Relaxed structures from a DFT study of an O dangling bond (backed by one Si) near the interface of SiO2 on Si(001)

They can include metastable forms and reference structures, such as a clean host or a free molecule. Learned potentials proposed many of the starting structures, and made any amorphous part.

A reaction's end (H6O86Si166), relaxed in r2SCAN:
258
Lattice="12.1738 0 0 0 12.1738 0 -0.3008 0.1299 29.8115" pbc="T T T"
O 0.974 8.328 0
O 5.98 6.071 0.101
Si 9.367 11.251 0.108
O 3.818 1.39 0.211
Si 2.469 8.951 0.404
Si 2.268 0.925 0.539
O 10.426 10.091 0.476
Si 4.491 5.553 0.638
Si 11.735 7.679 0.631
Si 7.123 10.567 0.627
Si 5.297 1.923 0.698
Si 11.915 3.91 0.73
Si 7.468 6.618 0.671
Si 9.568 3.285 0.891
O 9.885 0.307 1.01
Si 2.33 10.983 1.681
Si 3.526 7.341 1.823
Si 6.121 0.08 1.923
Si 1.122 2.435 1.948
Si 7.211 8.59 1.931
Si 10.915 9.433 1.921
Si 8.421 4.966 2.034
Si 12.109 5.87 1.982
Si 4.828 3.737 2.07
Si 9.668 1.396 2.217
Si 4.18 11.561 3.146
Si 5.332 8.01 3.241
Si 0.521 10.418 3.163
Si 2.925 3.141 3.315
Si 1.772 6.642 3.259
Si 9.047 9.095 3.33
Si 7.811 0.69 3.433
Si 11.588 1.784 3.448
Si 6.65 4.285 3.41
Si 10.254 5.556 3.386
Si 1.13 8.55 4.543
Si 3.551 1.221 4.563
Si 5.998 6.18 4.643
Si 4.757 9.805 4.629
Si 10.881 3.68 4.694
Si 2.369 4.918 4.723
Si 8.447 10.962 4.67
Si -0.043 12.111 4.723
Si 7.21 2.482 4.789
Si 9.657 7.345 4.76
Si 1.784 0.61 6.019
Si 5.336 1.835 6.022
Si 0.525 4.307 6.048
Si 4.206 5.53 6.04
Si 11.527 7.972 6.02
Si 2.934 9.157 5.973
Si 6.599 10.37 6.012
Si 10.266 11.558 6.048
Si 9.069 3.074 6.08
Si 7.805 6.737 6.06
Si 9.672 1.23 7.399
Si 1.146 2.455 7.37
Si 4.779 3.677 7.383
Si 8.432 4.904 7.414
Si -0.07 6.136 7.392
Si 3.57 7.355 7.38
Si 7.208 8.56 7.411
Si 10.882 9.757 7.42
Si 2.36 10.966 7.383
Si 5.989 12.195 7.381
Si 7.825 0.639 8.736
Si 11.497 1.858 8.746
Si 2.959 3.079 8.742
Si 1.755 6.727 8.75
Si 6.602 4.273 8.76
Si 10.272 5.523 8.751
Si 5.39 7.94 8.769
Si 9.045 9.145 8.774
Si 0.533 10.394 8.76
Si 4.174 11.573 8.75
Si -0.074 0.053 10.12
Si 3.563 1.246 10.095
Si 7.234 2.459 10.117
Si 10.898 3.693 10.109
Si 2.373 4.9 10.115
Si 5.987 6.094 10.135
Si 9.638 7.305 10.138
Si 1.124 8.549 10.096
Si 4.786 9.766 10.12
Si 8.435 10.998 10.104
Si 5.392 1.846 11.45
Si 2.948 9.137 11.447
Si 1.747 0.661 11.486
Si 9.063 3.103 11.47
Si 0.568 4.278 11.476
Si 4.17 5.495 11.524
Si 7.815 6.679 11.512
Si 11.479 7.926 11.462
Si 6.61 10.396 11.466
Si 10.259 11.626 11.46
Si 9.68 1.298 12.827
Si -0.034 6.102 12.816
Si 7.187 8.548 12.794
Si 10.831 9.767 12.774
Si 2.332 10.961 12.774
Si 5.995 12.224 12.833
Si 1.186 2.484 12.896
Si 4.807 3.638 12.854
Si 8.445 4.865 12.923
Si 3.531 7.347 12.86
Si 8.989 9.197 14.127
Si 0.499 10.325 14.096
Si 4.14 11.552 14.139
Si 7.828 0.748 14.167
Si 11.496 1.903 14.218
Si 10.355 5.512 14.193
Si 5.373 7.979 14.174
Si 3.05 3.012 14.293
Si 6.578 4.226 14.287
Si 1.736 6.696 14.258
Si 9.72 7.402 15.445
Si 8.368 11.066 15.444
Si -0.101 12.154 15.426
Si 5.976 6.164 15.501
Si 3.59 1.101 15.636
Si 10.924 3.712 15.645
Si 2.506 4.891 15.61
Si 1.049 8.546 15.568
Si 4.773 9.783 15.56
Si 7.151 2.392 15.756
Si 7.943 6.591 16.663
Si 10.278 11.441 16.73
Si 1.773 0.106 16.817
Si 2.828 9.355 16.83
Si 6.441 10.928 16.789
Si 8.89 3.554 16.898
Si 0.683 4.324 16.936
Si 11.249 8.465 16.898
Si 5.538 1.05 17.008
Si 4.305 5.573 17.029
O 8.292 5.064 17.144
O 10.732 9.961 17.267
O 2.321 10.824 17.335
O 0.404 5.785 17.604
H 4.796 4.351 17.735
H 10.033 0.155 17.898
O 7.846 7.623 17.924
O 1.261 0.769 18.214
O 1.04 3.357 18.205
O 3.065 8.426 18.175
O 6.888 10.161 18.185
O 9.236 3.103 18.437
O 11.349 7.847 18.409
Si 4.14 7.302 18.666
Si 11.715 6.346 18.848
Si 7.028 8.677 18.827
O 10.375 5.469 18.99
O 5.534 8.078 18.975
Si 1.585 2.098 19.058
Si 4.609 1.351 19.209
O 3.197 2.194 19.247
Si 9.673 4.152 19.604
O 4.332 12.024 19.808
O 3.711 6.72 20.145
O 5.622 2.144 20.198
O 0.425 6.324 20.18
O 7.831 8.815 20.218
O 8.401 4.645 20.442
O 0.791 1.985 20.465
O 10.766 3.424 20.507
H 2.136 11.008 20.588
O 6.066 5.724 20.799
O 10.592 0.877 21.14
O 8.004 1.48 21.074
H 2.412 7.96 21.106
O 8.716 11.152 21.123
Si 3.465 11.394 21.053
Si 11.539 2.202 21.195
Si 4.703 6.36 21.399
Si 6.555 2.035 21.515
Si 7.267 4.931 21.531
Si 8.124 9.704 21.539
Si 9.11 0.447 21.647
Si 0.542 6.935 21.668
O 4.212 10.103 21.682
O 1.72 8.033 21.772
O 6.729 3.523 22.129
O 11.322 7.642 22.058
O 3.349 0.357 22.204
O 5.066 7.706 22.205
O 4.001 5.247 22.333
O 6.726 9.829 22.33
O 9.204 9.041 22.52
O 5.867 1.075 22.636
O 0.782 5.666 22.644
Si 5.238 9.265 22.594
O 11.775 2.651 22.731
O 7.774 5.849 22.767
Si 4.34 1.137 23.208
O 3.904 2.687 23.17
O 9.966 4.576 23.203
Si 10.396 8.237 23.225
O 9.023 0.537 23.264
Si 3.876 4.232 23.589
Si 10.995 3.514 23.858
Si 8.952 5.655 23.862
O 9.738 7.041 24.109
Si 1.075 5.302 24.182
O 11.294 9.149 24.225
O 4.98 9.434 24.194
O 2.454 4.493 24.298
O 11.294 0.239 24.46
Si 9.843 0.935 24.589
O 4.249 0.452 24.68
O -0.097 4.325 24.744
O 5.045 4.511 24.683
O 10.088 2.524 24.753
O 1.141 6.666 25.03
O 1.697 11.997 24.958
O 4.805 7.053 25.128
O 8.383 5.112 25.264
Si 5.434 8.507 25.449
O 7.062 8.492 25.598
Si 0.22 12.161 25.603
Si 11.181 9.38 25.835
Si 3.087 12.277 25.756
O 9.057 0.442 25.889
Si 4.945 5.621 25.859
O 9.587 9.429 26.092
O -0.244 10.754 26.299
Si 1.118 7.377 26.479
O 2.261 8.523 26.5
O 0.314 1.322 26.561
O 11.864 8.137 26.638
Si 8.072 9.263 26.614
O 2.911 1.397 26.726
Si 7.747 5.074 26.742
O 3.311 11.006 26.724
O 3.673 5.257 26.767
O 6.279 5.747 26.752
O 7.452 10.749 26.813
O 4.82 8.974 26.877
O 7.456 3.551 27.181
Si 8.274 12.093 27.179
Si 3.325 9.48 27.252
Si 1.559 1.93 27.453
O 1.75 3.55 27.613
O 1.382 6.21 27.592
O 7.267 1.033 27.755
Si 2.475 5.008 27.811
O 8.734 5.872 27.756
O 8.171 8.469 28.017
Si 7.285 2.514 28.4
O 9.324 11.728 28.355
Si 8.741 7.151 28.787
O 3.022 9.386 28.842
O 1.274 1.211 28.88
H -0.158 4.279 29.133
O 5.894 2.613 29.24
H 6.034 10.481 29.196
O 8.563 2.794 29.344
O 3.16 5.155 29.275
O 10.271 7.422 29.319

A reaction's end (H6O86Si166), relaxed in r2SCAN:
258
Lattice="12.1738 0 0 0 12.1738 0 -0.3008 0.1299 29.8115" pbc="T T T"
O 0.971 8.304 0.027
O 5.992 6.072 0.101
Si 9.363 11.232 0.133
O 3.84 1.394 0.187
Si 2.469 8.916 0.422
Si 2.292 0.922 0.531
O 10.426 10.07 0.483
Si 4.503 5.55 0.633
Si 7.121 10.555 0.645
Si 5.324 1.933 0.66
Si 11.932 3.904 0.727
Si 7.473 6.61 0.701
Si 11.741 7.657 0.668
Si 9.581 3.28 0.877
O 9.893 0.286 1.03
Si 2.346 10.975 1.667
Si 3.532 7.322 1.84
Si 6.13 0.09 1.912
Si 1.138 2.428 1.944
Si 10.917 9.425 1.934
Si 8.431 4.95 2.042
Si 12.12 5.848 2.006
Si 7.211 8.583 1.952
Si 4.843 3.729 2.055
Si 9.675 1.397 2.215
Si 4.19 11.564 3.138
Si 0.532 10.416 3.157
Si 2.939 3.138 3.308
Si 1.779 6.63 3.276
Si 5.333 8.004 3.255
Si 9.05 9.092 3.341
Si 7.815 0.695 3.43
Si 11.596 1.785 3.445
Si 6.654 4.278 3.411
Si 10.258 5.546 3.397
Si 1.135 8.549 4.544
Si 3.556 1.218 4.558
Si 6.003 6.172 4.648
Si 4.759 9.808 4.629
Si 10.888 3.673 4.7
Si 2.382 4.907 4.729
Si 8.448 10.966 4.669
Si -0.038 12.109 4.716
Si 7.211 2.479 4.792
Si 9.661 7.34 4.765
Si 1.788 0.609 6.014
Si 5.337 1.834 6.023
Si 0.533 4.303 6.05
Si 4.212 5.526 6.048
Si 11.531 7.972 6.02
Si 2.937 9.159 5.974
Si 6.601 10.372 6.012
Si 10.269 11.559 6.042
Si 9.071 3.072 6.08
Si 7.808 6.735 6.064
Si 9.674 1.229 7.397
Si 1.151 2.451 7.368
Si 4.783 3.674 7.388
Si 8.435 4.903 7.415
Si -0.064 6.135 7.391
Si 3.573 7.357 7.381
Si 7.207 8.562 7.41
Si 10.881 9.759 7.415
Si 2.36 10.967 7.382
Si 5.988 12.196 7.381
Si 7.825 0.644 8.733
Si 11.5 1.857 8.739
Si 2.961 3.077 8.744
Si 10.277 5.524 8.747
Si 4.173 11.574 8.75
Si 6.606 4.275 8.762
Si 1.756 6.729 8.751
Si 5.391 7.945 8.772
Si 9.044 9.151 8.77
Si 0.528 10.398 8.756
Si -0.078 0.056 10.117
Si 3.559 1.243 10.097
Si 7.234 2.462 10.117
Si 10.903 3.691 10.101
Si 2.373 4.899 10.113
Si 5.988 6.097 10.134
Si 9.639 7.31 10.129
Si 1.119 8.554 10.093
Si 4.787 9.773 10.124
Si 8.434 11.005 10.099
Si 5.389 1.849 11.447
Si 2.941 9.15 11.441
Si 1.737 0.663 11.486
Si 9.072 3.1 11.463
Si 0.565 4.277 11.473
Si 4.167 5.5 11.52
Si 7.82 6.685 11.504
Si 11.473 7.933 11.46
Si 6.614 10.412 11.468
Si 10.254 11.634 11.456
Si 5.997 0.065 12.843
Si 9.671 1.297 12.832
Si 4.791 3.636 12.849
Si -0.04 6.103 12.807
Si 3.523 7.359 12.845
Si 7.203 8.561 12.782
Si 10.827 9.779 12.769
Si 2.323 10.967 12.778
Si 1.17 2.482 12.897
Si 8.458 4.866 12.903
Si 5.373 8.003 14.133
Si 8.997 9.211 14.134
Si 0.488 10.328 14.101
Si 4.13 11.579 14.134
Si 7.829 0.757 14.193
Si 11.481 1.897 14.227
Si 6.591 4.214 14.243
Si 10.358 5.511 14.193
Si 1.725 6.711 14.243
Si 3.024 3.024 14.293
Si 5.992 6.163 15.402
Si 9.754 7.415 15.441
Si -0.113 12.148 15.44
Si 4.777 9.803 15.528
Si 8.361 11.068 15.472
Si 3.564 1.12 15.645
Si 2.475 4.912 15.597
Si 1.042 8.549 15.569
Si 10.904 3.706 15.652
Si 7.145 2.421 15.771
Si 7.93 6.632 16.581
Si 1.759 0.097 16.835
Si 2.843 9.357 16.791
Si 6.409 10.959 16.794
Si 10.279 11.418 16.756
Si 8.869 3.61 16.93
Si 0.656 4.32 16.938
Si 4.34 5.57 16.919
Si 5.511 1.089 17.017
Si 11.27 8.441 16.953
O 8.306 5.137 17.129
O 10.737 9.941 17.3
O 2.335 10.818 17.323
H 4.82 4.342 17.626
O 0.282 5.717 17.673
O 7.775 7.711 17.789
H 10.04 0.136 17.923
O 1.071 3.305 18.144
O 3.108 8.407 18.102
O 6.796 10.196 18.209
O 1.236 0.717 18.253
O 9.157 3.223 18.491
O 11.388 7.84 18.471
Si 4.167 7.25 18.564
Si 6.981 8.69 18.784
Si 11.72 6.34 18.97
O 5.52 8.048 19.011
Si 1.528 2.071 19.072
Si 4.58 1.359 19.237
O 10.334 5.559 19.248
O 3.134 2.137 19.337
Si 9.494 4.254 19.716
O 4.372 11.996 19.779
O 3.664 6.471 19.873
O 7.877 8.781 20.12
O 0.547 6.309 20.223
O 5.573 2.138 20.255
O 0.628 2.045 20.419
O 8.137 4.783 20.418
O 10.496 3.404 20.636
H 2.451 10.583 20.665
O 10.507 0.819 21.123
O 7.953 1.477 21.146
O 5.715 5.832 21.076
Si 3.699 11.234 21.05
Si 11.386 2.195 21.193
O 8.587 11.097 21.166
Si 4.072 6.304 21.448
Si 8.333 9.529 21.469
Si 6.513 2.074 21.571
Si 7.017 5.053 21.577
O 4.748 10.115 21.625
Si 9.035 0.39 21.665
Si 0.979 6.687 21.74
O 2.535 7.057 21.911
O 9.69 8.935 22.093
O 3.441 0.133 22.238
O 6.648 3.567 22.166
O -0.103 7.808 22.233
O 3.778 4.932 22.308
O 4.857 7.627 22.516
O 7.088 9.291 22.504
O 5.862 1.09 22.702
O 11.67 2.578 22.743
O 0.675 5.381 22.673
Si 5.498 9.193 22.681
O 7.717 5.921 22.782
Si 10.762 8.224 23.078
O 9.865 4.5 23.163
O 9.003 0.406 23.284
Si 4.343 0.993 23.268
O 3.748 2.482 23.33
H 4.753 7.272 23.453
Si 3.715 4.051 23.64
Si 8.984 5.712 23.765
O 9.956 7.011 23.815
Si 10.873 3.448 23.853
Si 0.966 5.136 24.237
O 11.312 9.224 24.234
O 5.178 9.457 24.255
O 2.34 4.326 24.444
O 11.311 0.241 24.464
Si 9.824 0.862 24.586
O 4.939 4.471 24.644
O 4.294 0.276 24.727
O 9.952 2.461 24.737
O -0.248 4.225 24.809
O 1.064 6.553 25.013
O 4.884 7.051 25.03
O 1.71 11.949 24.972
O 8.477 5.301 25.25
Si 5.527 8.489 25.52
Si 0.232 12.155 25.608
O 7.131 8.413 25.718
Si 4.934 5.591 25.801
Si 11.198 9.388 25.841
Si 3.099 12.184 25.786
O 9.091 0.335 25.899
O 9.611 9.408 26.134
O -0.24 10.761 26.33
Si 1.096 7.304 26.445
O 2.288 8.409 26.448
O 0.352 1.324 26.549
O 11.88 8.125 26.615
O 2.951 1.314 26.745
Si 7.786 5.125 26.693
O 3.664 5.358 26.742
O 6.276 5.717 26.668
Si 8.119 9.26 26.699
O 3.293 10.9 26.743
O 7.443 10.727 26.847
O 4.82 8.873 26.912
O 7.526 3.588 27.13
Si 8.273 12.078 27.193
Si 3.306 9.374 27.254
Si 1.603 1.904 27.445
O 1.831 3.522 27.585
O 1.348 6.16 27.585
O 7.287 1.067 27.701
Si 2.49 5.006 27.797
O 8.704 5.923 27.764
O 8.216 8.522 28.127
Si 7.315 2.548 28.352
O 9.305 11.725 28.382
Si 8.752 7.157 28.84
O 3.002 9.276 28.834
O 1.29 1.209 28.877
H -0.133 4.287 29.134
O 5.917 2.634 29.195
H 6.037 10.469 29.21
O 8.581 2.807 29.318
O 3.187 5.16 29.252
O 10.291 7.386 29.35

A reaction's end (H6O86Si166), relaxed in r2SCAN:
258
Lattice="12.1738 0 0 0 12.1738 0 -0.3008 0.1299 29.8115" pbc="T T T"
O 0.971 8.327 -0.003
O 5.978 6.07 0.1
Si 9.364 11.249 0.109
O 3.816 1.389 0.209
Si 2.467 8.948 0.399
Si 2.266 0.924 0.537
O 10.424 10.089 0.476
Si 4.489 5.551 0.636
Si 11.732 7.677 0.629
Si 7.12 10.566 0.628
Si 5.295 1.922 0.695
Si 11.914 3.909 0.728
Si 7.465 6.617 0.671
Si 9.565 3.284 0.888
O 9.883 0.306 1.008
Si 2.329 10.982 1.677
Si 3.524 7.34 1.821
Si 6.119 0.08 1.922
Si 1.121 2.435 1.946
Si 7.209 8.589 1.932
Si 10.913 9.431 1.921
Si 8.419 4.965 2.033
Si 12.107 5.869 1.98
Si 4.827 3.736 2.069
Si 9.667 1.395 2.214
Si 4.179 11.561 3.144
Si 5.33 8.01 3.24
Si 0.521 10.418 3.161
Si 2.924 3.142 3.314
Si 1.77 6.642 3.257
Si 9.046 9.094 3.329
Si 7.81 0.69 3.432
Si 11.586 1.784 3.446
Si 6.648 4.285 3.409
Si 10.253 5.556 3.385
Si 1.129 8.551 4.542
Si 3.55 1.222 4.561
Si 5.997 6.181 4.642
Si 4.756 9.806 4.628
Si 10.881 3.68 4.692
Si 2.369 4.919 4.722
Si 8.447 10.963 4.668
Si -0.044 12.111 4.721
Si 7.21 2.483 4.788
Si 9.657 7.345 4.759
Si 1.784 0.612 6.017
Si 5.336 1.837 6.02
Si 0.525 4.309 6.046
Si 4.206 5.532 6.039
Si 11.526 7.974 6.019
Si 2.934 9.159 5.973
Si 6.599 10.371 6.011
Si 10.265 11.559 6.046
Si 9.069 3.075 6.078
Si 7.805 6.739 6.059
Si 9.673 1.232 7.398
Si 1.147 2.458 7.368
Si 4.78 3.679 7.382
Si 8.432 4.906 7.414
Si -0.069 6.138 7.392
Si 3.571 7.357 7.379
Si 7.208 8.563 7.41
Si 10.882 9.759 7.419
Si 2.361 10.969 7.381
Si 5.989 12.197 7.379
Si 7.825 0.642 8.735
Si 11.498 1.861 8.744
Si 2.96 3.082 8.741
Si 10.273 5.526 8.75
Si 1.756 6.73 8.749
Si 4.175 11.576 8.749
Si 6.603 4.276 8.76
Si 5.391 7.943 8.77
Si 9.045 9.149 8.774
Si 0.533 10.397 8.759
Si -0.072 0.057 10.119
Si 3.564 1.249 10.094
Si 7.235 2.462 10.117
Si 10.9 3.696 10.107
Si 2.376 4.903 10.114
Si 5.989 6.097 10.135
Si 9.639 7.309 10.137
Si 1.126 8.553 10.095
Si 4.787 9.77 10.12
Si 8.437 11.003 10.104
Si 2.95 9.142 11.447
Si 1.748 0.665 11.485
Si 5.393 1.849 11.45
Si 9.066 3.107 11.469
Si 0.57 4.282 11.474
Si 4.173 5.499 11.524
Si 7.817 6.683 11.511
Si 11.48 7.932 11.46
Si 6.612 10.402 11.467
Si 10.261 11.632 11.46
Si 5.998 0.056 12.836
Si 9.682 1.304 12.829
Si -0.032 6.107 12.813
Si 7.19 8.554 12.792
Si 10.833 9.773 12.772
Si 2.335 10.966 12.774
Si 1.188 2.488 12.895
Si 4.81 3.641 12.856
Si 8.45 4.869 12.921
Si 3.535 7.352 12.86
Si 8.992 9.204 14.125
Si 0.501 10.331 14.095
Si 4.142 11.556 14.141
Si 7.832 0.756 14.171
Si 11.5 1.912 14.219
Si 10.359 5.519 14.192
Si 5.377 7.984 14.172
Si 3.05 3.016 14.293
Si 6.585 4.227 14.284
Si 1.737 6.7 14.256
Si 9.723 7.409 15.442
Si 8.369 11.071 15.445
Si -0.097 12.161 15.425
Si 5.982 6.165 15.492
Si 3.592 1.107 15.638
Si 10.932 3.724 15.647
Si 2.505 4.895 15.609
Si 1.053 8.552 15.564
Si 4.776 9.786 15.562
Si 7.161 2.402 15.764
Si 7.946 6.598 16.657
Si 10.281 11.447 16.727
Si 1.775 0.109 16.818
Si 2.83 9.357 16.831
Si 6.442 10.933 16.791
Si 8.905 3.568 16.905
Si 0.689 4.334 16.947
Si 11.253 8.471 16.894
Si 5.543 1.057 17.007
Si 4.309 5.581 17.015
O 8.311 5.08 17.154
O 10.737 9.967 17.263
O 2.322 10.826 17.336
O 0.417 5.789 17.628
H 4.795 4.356 17.72
H 10.037 0.161 17.896
O 7.839 7.636 17.911
O 1.26 0.767 18.217
O 1.043 3.356 18.21
O 3.058 8.428 18.177
O 6.885 10.17 18.191
O 9.265 3.125 18.442
O 11.357 7.86 18.406
Si 4.135 7.297 18.659
Si 7.019 8.681 18.823
Si 11.741 6.371 18.871
O 10.407 5.491 19.05
O 5.525 8.085 18.97
Si 1.584 2.096 19.062
Si 4.614 1.354 19.209
O 3.196 2.186 19.253
Si 9.686 4.166 19.623
O 4.343 12.022 19.807
O 3.717 6.666 20.106
O 5.623 2.144 20.203
O 0.48 6.408 20.187
O 7.83 8.806 20.212
O 8.399 4.648 20.444
O 0.789 1.98 20.47
O 10.764 3.42 20.532
H 2.14 11.019 20.576
O 6.054 5.707 20.811
Si 3.474 11.397 21.047
O 10.593 0.867 21.143
O 8.002 1.466 21.071
O 8.72 11.138 21.121
Si 11.538 2.193 21.205
H 2.11 8.52 21.31
Si 4.675 6.347 21.383
Si 6.558 2.031 21.518
Si 7.263 4.928 21.536
Si 8.114 9.695 21.533
Si 9.109 0.435 21.645
Si 0.56 6.932 21.708
O 4.175 10.08 21.675
O 11.331 7.668 22.036
O 1.824 7.9 21.984
O 6.742 3.514 22.137
O 3.351 0.349 22.203
O 5.061 7.693 22.184
O 3.98 5.237 22.329
O 6.704 9.832 22.302
O 9.183 9.025 22.523
O 5.866 1.07 22.637
Si 5.224 9.247 22.578
O 11.775 2.631 22.745
O 0.73 5.64 22.66
O 7.777 5.846 22.77
Si 4.341 1.133 23.209
O 3.898 2.679 23.168
O 9.963 4.557 23.205
Si 10.395 8.235 23.214
O 9.016 0.521 23.261
Si 3.862 4.226 23.584
Si 10.986 3.495 23.867
Si 8.957 5.647 23.859
O 9.76 7.026 24.095
Si 1.056 5.28 24.195
O 11.286 9.151 24.218
O 4.974 9.422 24.178
O 2.438 4.476 24.295
O 11.287 0.23 24.459
Si 9.833 0.92 24.588
O 4.244 0.444 24.679
O 5.03 4.503 24.679
O 10.072 2.508 24.757
O -0.11 4.301 24.765
O 1.129 6.647 25.036
O 1.69 11.993 24.954
O 4.802 7.045 25.12
O 8.388 5.115 25.266
Si 5.428 8.5 25.437
O 7.056 8.489 25.59
Si 0.214 12.155 25.602
Si 11.173 9.376 25.829
Si 3.081 12.272 25.753
O 9.047 0.423 25.886
Si 4.938 5.615 25.853
O 9.579 9.425 26.086
O -0.248 10.747 26.297
Si 1.109 7.369 26.479
O 2.253 8.515 26.495
O 0.309 1.316 26.56
O 11.855 8.131 26.631
Si 8.064 9.257 26.61
O 2.906 1.392 26.723
Si 7.744 5.069 26.739
O 6.273 5.737 26.745
O 3.3 11 26.721
O 3.665 5.259 26.763
O 7.441 10.74 26.818
O 4.812 8.97 26.864
O 7.454 3.544 27.175
Si 3.317 9.473 27.245
Si 8.266 12.083 27.181
Si 1.554 1.927 27.451
O 1.747 3.547 27.61
O 1.375 6.207 27.598
O 7.263 1.028 27.755
Si 2.471 5.006 27.811
O 8.726 5.864 27.76
O 8.165 8.459 28.01
Si 7.282 2.511 28.397
O 9.319 11.722 28.354
Si 8.737 7.146 28.787
O 3.019 9.377 28.836
O 1.271 1.21 28.879
H -0.159 4.279 29.131
O 5.891 2.611 29.237
H 6.031 10.479 29.197
O 8.56 2.793 29.342
O 3.159 5.151 29.273
O 10.268 7.42 29.317
